Relaxed surfaces of Ba2SbO4 (I4/mmm)

Miller indices refer to the conventional cell with roughly a = 4.2 Å, c = 13.5 Å. A slab's termination, or an adsorbate's site, needn't be the most stable one. Unless it was free, the lattice is the bulk crystal's, which may come from another functional.

A (211) slab (24 Ba, 48 O and 12 Sb atoms), relaxed in PBEsol:
84
Lattice="9.4462 0 0 -3.7785 13.4287 0 0 0 27.0227" pbc="T T F"
Sb 6.454 5.86 7.816
O -1.308 6.72 8.194
Ba 0.654 8.391 8.318
O 4.465 13.266 8.353
O 6.897 4.235 8.83
Ba 6.729 1.702 8.917
O 0.644 10.566 8.886
O 1.815 0.073 9.128
O 5.322 6.62 9.302
Ba 2.906 11.385 9.322
Ba 0.022 4.552 9.442
Sb 3.148 6.635 9.685
O 3.2 8.772 9.715
Sb 0.044 0.011 9.824
O -0.153 2.027 9.915
O 4.921 0.147 10.065
O 3.051 4.602 10.366
O 5.632 11.522 10.381
Ba 2.859 1.951 10.532
Ba 5.689 8.915 10.534
Ba -0.777 11.651 10.522
O 1.03 6.931 10.614
O 7.595 0.167 11.089
Ba 5.692 4.835 11.215
Sb -0.868 7.101 11.436
O -0.921 9.135 11.478
O 5.74 2.256 11.671
O 3.762 6.925 11.652
O 1.021 0.259 11.801
Sb 5.722 0.264 11.843
O -0.7 4.744 11.899
Ba 1.888 9.092 12.139
O 1.988 11.738 12.138
Ba 8.53 2.266 12.496
O 6.438 7.114 12.579
O 3.843 0.36 12.745
Ba 1.894 5.176 12.722
O 4.655 9.233 13.049
Ba 4.749 11.905 12.974
O 2.019 2.47 13.21
O 0.029 7.249 13.303
Sb 1.948 0.488 13.55
Sb 4.665 7.29 13.473
O 6.584 0.528 13.719
O 4.593 5.308 13.813
Ba -1.915 9.301 14.049
O -1.822 11.973 13.974
Ba 4.719 2.602 14.3
O 2.769 7.417 14.278
O 0.175 0.663 14.444
Ba 7.528 5.512 14.527
O 0.846 9.469 14.885
Ba 0.946 12.114 14.883
O 7.313 3.034 15.124
Sb 0.89 7.513 15.18
O 5.591 7.519 15.222
O 2.85 0.853 15.371
O 0.872 5.522 15.352
O 3.755 12.071 15.545
Sb 7.48 0.677 15.587
Ba 0.921 2.943 15.808
O -0.983 7.61 15.933
O 5.582 0.847 16.408
Ba 3.753 5.827 16.491
Ba 3.611 9.555 16.501
Ba -2.856 12.291 16.489
O 6.648 9.684 16.641
O 3.561 3.176 16.657
O 1.691 7.63 16.958
O 6.765 5.751 17.107
Sb 6.568 7.767 17.199
Sb 3.464 1.143 17.338
O -0.366 12.435 17.307
Ba 6.59 3.226 17.581
O 1.291 1.157 17.721
Ba -0.072 9.821 17.701
O 4.797 7.704 17.894
Ba -0.117 6.075 18.106
O 2.189 10.641 18.136
O -0.285 3.543 18.193
O -1.631 7.94 18.669
Ba 2.179 12.815 18.705
O 7.92 1.057 18.828
Sb 0.158 1.917 19.207

A (211) slab (12 Ba, 24 O and 6 Sb atoms), relaxed in PBEsol with the first 16 atoms held:
42
Lattice="7.2879 0 0 -3.6731 8.7028 0 0 0 26.7487" pbc="T T F"
Ba 1.839 6.928 11.367
O 5.451 3.326 11.641
Ba -1.897 8.427 11.915
O 4.099 0.705 12.273
Sb 6.064 1.534 12.576
O 4.227 5.885 12.576
O 0.74 2.363 12.879
Ba 3.063 3.343 13.237
O 3.003 8.444 13.511
Ba -0.672 4.843 13.785
O 1.651 5.823 14.144
O 5.451 2.301 14.447
Sb 3.615 6.652 14.447
O -1.709 7.481 14.749
Ba 0.614 8.462 15.108
O 4.227 4.86 15.382
O -0.701 1.672 8.194
Sb 3.479 8.54 8.439
Ba -0.811 6.988 8.527
O 1.54 7.962 8.974
O -1.691 4.429 9.05
O 1.817 0.557 9.281
Ba 4.376 1.812 9.43
Ba 0.54 3.044 9.894
O 4.183 6.85 10.018
O 3.028 4.212 10.664
Sb 4.805 5.102 10.677
O 6.652 0.829 10.892
O -0.685 5.969 11.147
Ba 0.575 1.297 15.576
O 3.06 2.204 15.934
Sb 4.903 3.081 16.325
O -0.586 3.943 16.408
Ba 1.904 4.931 16.928
O 5.535 1.295 16.996
Ba -1.843 6.334 17.466
O 0.633 7.665 17.663
O 0.825 0.188 17.889
O 4.123 3.702 17.985
Ba 3.18 1.212 18.436
O 3.116 6.524 18.365
Sb 2.521 8.364 18.511

A (110) slab (8 Ba, 16 O and 4 Sb atoms), relaxed in PBEsol with the first 12 atoms held:
28
Lattice="5.9743 0 0 -2.9871 6.6476 0 0 0 27.7486" pbc="T T F"
Sb 2.987 0 12.381
Ba 0 1.947 12.381
O 2.987 2.153 12.381
O 0 4.494 12.381
Ba 2.987 4.7 12.381
O 1.494 0 13.874
O 4.481 0 13.874
Sb 0 0 15.368
Ba 2.987 1.947 15.368
O 0 2.153 15.368
O 2.987 4.494 15.368
Ba 0 4.7 15.368
O 2.012 0 8.328
Sb 0.263 0 9.171
Ba 3.073 1.975 9.529
Ba 0.086 4.673 9.529
O 0.327 2.078 9.732
O 3.314 4.569 9.732
O 4.379 0 11.033
O 1.486 0 11.119
O 4.474 0 16.629
O 1.392 0 16.716
O 3.314 2.078 18.017
O 0.327 4.569 18.017
Ba 0.086 1.975 18.22
Ba 3.073 4.673 18.22
Sb 3.25 0 18.578
O 4.999 0 19.421

A (112) slab (16 Ba, 32 O and 8 Sb atoms), relaxed in PBEsol with the first 26 atoms held:
56
Lattice="7.2879 0 0 0 11.9486 0 0 0 26.6988" pbc="T T F"
Ba 0.552 0 11.423
Ba 0.552 5.974 11.423
O 0.74 2.987 11.507
O 0.74 8.961 11.507
O 5.451 1.494 11.987
O 5.451 4.481 11.987
O 5.451 7.468 11.987
O 5.451 10.455 11.987
O 2.875 0 12.467
O 2.875 5.974 12.467
Ba 3.063 2.987 12.551
Ba 3.063 8.961 12.551
Sb 4.839 0 13.349
Sb 4.839 5.974 13.349
Ba 6.615 2.987 14.148
Ba 6.615 8.961 14.148
O 6.803 0 14.232
O 6.803 5.974 14.232
O 4.227 1.494 14.712
O 4.227 4.481 14.712
O 4.227 7.468 14.712
O 4.227 10.455 14.712
O 1.651 2.987 15.192
O 1.651 8.961 15.192
Ba 1.839 0 15.276
Ba 1.839 5.974 15.276
Sb 0.103 0 8.089
O 1.83 0 8.947
Ba 1.723 3.571 8.915
Ba 1.723 8.377 8.915
O 2.165 5.974 9.188
O 6.578 1.385 9.271
O 6.578 10.563 9.271
O 6.653 4.367 9.391
O 6.653 7.581 9.391
Ba 4.557 5.974 9.817
Ba 4.181 0 9.947
O 4.078 2.948 9.98
O 4.078 9.001 9.98
Sb 6.023 2.991 10.6
Sb 6.023 8.958 10.6
Sb 3.655 2.984 16.099
Sb 3.655 8.965 16.099
O 5.601 3.027 16.719
O 5.601 8.922 16.719
Ba 5.498 5.974 16.752
Ba 5.121 0 16.882
O 3.026 1.607 17.307
O 3.026 10.342 17.307
O 3.1 4.589 17.428
O 3.1 7.36 17.428
O 0.225 0 17.511
Ba 0.667 2.403 17.784
O 0.56 5.974 17.752
Ba 0.667 9.546 17.784
Sb 2.287 5.974 18.609
